Relaxed surfaces of B3Si (Imma)

Miller indices refer to the conventional cell with roughly a = 8.4 Å, b = 12.6 Å, c = 6.2 Å. A slab's termination, or an adsorbate's site, needn't be the most stable one. Unless it was free, the lattice is the bulk crystal's, which may come from another functional.

A (120) slab (120 B and 40 Si atoms), relaxed in r2SCAN with the first 52 atoms held:
160
Lattice="6.2055 0 0 0 20.9148 0 0 0 26.2714" pbc="T T F"
B 6.189 9.125 11.881
B 0.017 19.582 11.881
B 4.787 8.057 12
B 1.419 18.515 12
B 3.086 4.084 12.13
B 1.387 8.097 12.053
B 3.12 14.541 12.13
B 4.818 18.554 12.053
B 0.964 6.378 12.201
B 5.242 6.354 12.168
B 0.964 16.811 12.168
B 5.242 16.836 12.201
Si 6.19 3.027 12.265
Si 0.016 13.484 12.265
Si 2.707 0.759 12.468
Si 3.498 11.217 12.468
Si 0.396 0.511 12.654
Si 5.81 10.969 12.654
B 4.067 5.35 12.922
Si 3.087 8.701 12.858
B 2.139 15.807 12.922
Si 3.118 19.158 12.858
B 2.139 5.374 12.955
B 6.189 7.644 12.992
B 4.067 15.831 12.955
B 0.017 18.101 12.992
B 4.49 3.631 13.069
B 1.684 3.67 13.122
B 1.715 14.088 13.069
B 4.522 14.128 13.122
B 3.086 2.603 13.242
B 3.12 13.06 13.242
B 3.12 5.78 14.391
B 3.086 16.238 14.391
B 4.522 4.713 14.511
B 1.684 15.17 14.511
B 0.017 0.739 14.641
B 1.715 4.752 14.564
B 6.189 11.197 14.641
B 4.49 15.21 14.564
B 2.139 3.034 14.711
B 4.067 3.009 14.678
B 2.139 13.466 14.678
B 4.067 13.491 14.711
Si 3.087 10.14 14.775
Si 3.118 20.597 14.775
Si 5.81 7.872 14.979
Si 0.396 18.329 14.979
Si 3.498 7.624 15.165
Si 2.707 18.081 15.165
Si 0.016 5.356 15.368
Si 6.19 15.814 15.368
B 4.735 14.915 6.782
B 6.124 15.828 6.794
B 1.023 2.619 6.901
B 1.27 14.947 6.973
B 1.938 3.879 7.187
B 4.733 13.376 7.166
B 3.23 0.367 7.337
B 5.637 2.505 7.267
B 2.99 10.739 7.343
Si 3.016 15.724 7.306
B 1.262 13.394 7.376
Si 3.437 5.21 7.511
Si 5.81 17.657 7.532
Si 0.095 19.892 7.544
B 5.467 5.198 7.582
Si 0.219 7.038 7.593
Si 2.559 7.31 7.563
Si 6.099 9.31 7.63
Si 3.495 17.932 7.556
B 2.281 1.735 7.794
B 4.218 1.702 7.839
B 0.28 3.901 7.812
B 3.963 12.059 7.827
B 6.084 14.306 7.787
B 2.101 12.078 7.902
B 4.458 10.31 8.014
B 1.756 20.87 8.006
B 1.558 10.326 8.119
B 4.642 20.845 8.111
B 3.009 9.247 8.204
B 3.162 19.81 8.217
B 3.174 2.141 9.323
B 1.744 1.085 9.428
B 4.498 11.437 9.443
B 3.083 12.518 9.369
B 4.566 1.075 9.516
B 1.668 11.461 9.538
B 0.02 7.446 9.634
B 6.179 17.907 9.598
B 2.15 20.247 9.646
B 2.113 9.738 9.716
B 4.044 9.714 9.655
Si 3.106 16.768 9.702
B 4.107 20.251 9.708
Si 3.111 6.313 9.755
Si 0.466 4.184 9.892
Si 5.753 14.567 9.919
Si 3.419 14.389 10.146
Si 2.794 3.958 10.153
Si 0.045 1.78 10.261
Si 6.184 12.173 10.269
B 3.121 0.639 10.436
B 5.23 8.707 10.416
B 3.104 11.028 10.447
B 0.976 19.184 10.404
B 0.962 8.726 10.463
B 1.411 17.449 10.531
B 5.238 19.196 10.456
B 1.424 7.026 10.618
B 4.8 6.992 10.553
B 4.773 17.479 10.609
B 0.016 5.965 10.731
B 6.193 16.42 10.704
B 0.972 2.025 15.449
B 5.247 2.006 15.421
B 0.968 12.462 15.421
B 3.134 4.304 15.525
B 5.235 12.483 15.458
B 3.073 14.759 15.513
B 1.422 0.307 15.645
B 4.821 0.271 15.609
B 1.395 10.738 15.571
B 4.777 10.774 15.631
B 6.184 9.707 15.705
B 0.021 20.143 15.796
B 0.009 2.455 16.901
B 0.017 12.908 16.92
B 4.764 1.394 17.025
B 1.483 11.825 17.015
B 3.16 18.293 17.017
B 1.436 1.422 17.062
B 4.786 11.853 17.079
B 0.935 10.087 17.186
B 5.288 10.119 17.235
B 3.145 7.868 17.269
B 1.005 20.575 17.299
B 5.231 20.56 17.282
Si 5.828 4.343 17.528
Si 3.1 2.345 17.559
Si 3.51 4.572 17.593
Si 0.045 6.631 17.584
Si 3.134 12.801 17.563
Si 0.373 14.796 17.601
Si 2.689 15.031 17.554
Si 6.2 17.044 17.672
B 6.203 0.97 17.772
B 1.719 8.753 17.753
B 0.04 11.42 17.765
B 4.533 8.795 17.862
B 2.216 19.521 17.93
B 4.032 19.512 17.924
B 4.48 17.848 18.047
B 1.76 17.855 18.043
B 3.138 16.871 18.112
B 1.799 7.24 18.2
B 3.142 6.367 18.349
B 4.501 7.279 18.28
B 3.11 18.422 18.874

A (120) slab (120 B and 40 Si atoms), relaxed in r2SCAN:
160
Lattice="6.2055 0 0 0 20.9148 0 0 0 25.1227" pbc="T T F"
B 6.153 9.201 6.724
B 0.053 19.659 6.724
B 4.779 8.291 6.759
B 1.427 18.748 6.759
B 1.289 8.314 6.89
B 4.917 18.772 6.89
B 4.743 6.779 7.22
B 1.462 17.237 7.22
Si 3.036 9.044 7.308
Si 3.169 19.501 7.308
B 3.046 4.162 7.354
B 1.338 6.8 7.378
B 3.159 14.619 7.354
B 4.867 17.257 7.378
Si 0.4 0.54 7.51
Si 5.806 10.997 7.51
Si 2.714 0.8 7.561
Si 6.171 2.775 7.555
Si 3.492 11.258 7.561
Si 0.034 13.233 7.555
B 6.127 7.705 7.756
B 0.078 18.163 7.756
B 3.998 5.467 7.887
B 2.208 15.925 7.887
B 4.518 3.736 8.026
B 2.148 5.485 7.952
B 1.688 14.193 8.026
B 4.058 15.942 7.952
B 1.612 3.746 8.114
B 4.593 14.204 8.114
B 3.084 2.682 8.192
B 3.121 13.14 8.192
B 3.112 5.871 9.429
B 3.093 16.328 9.429
B 4.535 4.805 9.485
B 1.67 15.262 9.485
B 0.032 0.744 9.572
B 4.092 3.078 9.639
B 1.699 4.821 9.565
B 6.173 11.201 9.572
B 2.113 13.535 9.639
B 4.506 15.279 9.565
B 2.131 3.085 9.698
Si 3.115 10.066 9.693
B 4.074 13.542 9.698
Si 3.09 20.523 9.693
Si 5.774 7.879 9.91
Si 0.432 18.336 9.91
Si 3.456 7.717 10.194
Si 2.75 18.174 10.194
Si 0.013 5.488 10.339
Si 6.193 15.945 10.339
B 0.975 2.033 10.43
B 5.245 2.02 10.366
B 0.96 12.478 10.366
B 5.231 12.491 10.43
B 4.79 0.297 10.491
B 3.131 4.361 10.461
B 1.416 10.754 10.491
B 3.075 14.819 10.461
B 1.422 0.316 10.599
B 4.784 10.773 10.599
B 0.004 9.72 10.687
B 6.202 20.177 10.687
B 6.177 2.439 11.848
B 0.028 12.896 11.848
B 4.765 1.376 11.937
B 1.44 11.834 11.937
B 1.367 1.397 12.033
B 4.839 11.854 12.033
B 1.005 10.127 12.125
B 5.2 20.584 12.125
B 3.163 7.828 12.174
B 5.275 10.141 12.19
B 3.043 18.286 12.174
B 0.93 20.598 12.19
Si 0.026 6.812 12.313
Si 6.18 17.27 12.313
Si 3.5 4.539 12.468
Si 2.706 14.996 12.468
Si 5.808 4.268 12.654
Si 0.397 14.725 12.654
Si 3.077 1.994 12.81
Si 3.128 12.452 12.81
B 6.146 0.978 12.949
B 2.173 9.123 12.933
B 0.06 11.436 12.949
B 4.033 19.581 12.933
B 4.108 9.137 12.998
B 2.098 19.594 12.998
B 1.736 7.41 13.09
B 4.469 17.867 13.09
B 4.543 7.43 13.186
B 1.663 17.888 13.186
B 3.131 6.368 13.275
B 3.074 16.825 13.275
B 3.107 9.544 14.435
B 3.099 20.001 14.435
B 1.681 8.491 14.524
B 4.525 18.948 14.524
B 4.519 8.51 14.632
B 1.687 18.967 14.632
B 6.178 4.445 14.662
B 2.128 6.773 14.692
B 0.028 14.903 14.662
B 4.078 17.231 14.692
Si 3.09 3.318 14.784
B 4.063 6.786 14.757
Si 3.116 13.776 14.784
B 2.142 17.244 14.757
Si 5.853 1.09 14.928
Si 0.353 11.547 14.928
Si 3.534 0.928 15.212
Si 2.671 11.385 15.212
B 0.972 5.722 15.424
Si 0.013 9.198 15.429
B 5.234 16.179 15.424
Si 6.193 19.656 15.429
B 5.216 5.729 15.483
B 0.989 16.186 15.483
B 1.403 3.985 15.557
B 4.773 4.002 15.637
B 3.07 8.063 15.551
B 4.802 14.443 15.557
B 1.432 14.459 15.637
B 3.135 18.52 15.551
B 6.196 2.936 15.694
B 0.01 13.393 15.694
B 0.018 6.124 16.931
B 6.187 16.581 16.931
B 1.49 5.06 17.009
B 4.715 15.518 17.009
B 4.791 5.071 17.097
B 1.415 15.528 17.097
B 0.955 3.321 17.171
B 5.31 3.339 17.235
B 0.895 13.797 17.235
B 5.25 13.779 17.171
B 3.181 1.101 17.367
B 3.024 11.559 17.367
Si 3.137 6.031 17.567
Si 0.389 8.006 17.562
Si 2.703 8.267 17.613
Si 3.068 16.489 17.567
Si 5.816 18.464 17.562
Si 3.502 18.724 17.613
B 1.764 2.007 17.744
B 4.441 12.464 17.744
B 0.057 4.645 17.768
Si 6.139 10.22 17.815
B 6.149 15.102 17.768
Si 0.066 20.677 17.815
B 4.565 2.027 17.902
B 1.64 12.485 17.902
B 1.814 0.492 18.232
B 4.391 10.95 18.232
B 4.529 0.516 18.364
B 3.05 10.062 18.398
B 1.676 10.973 18.364
B 3.155 20.52 18.398
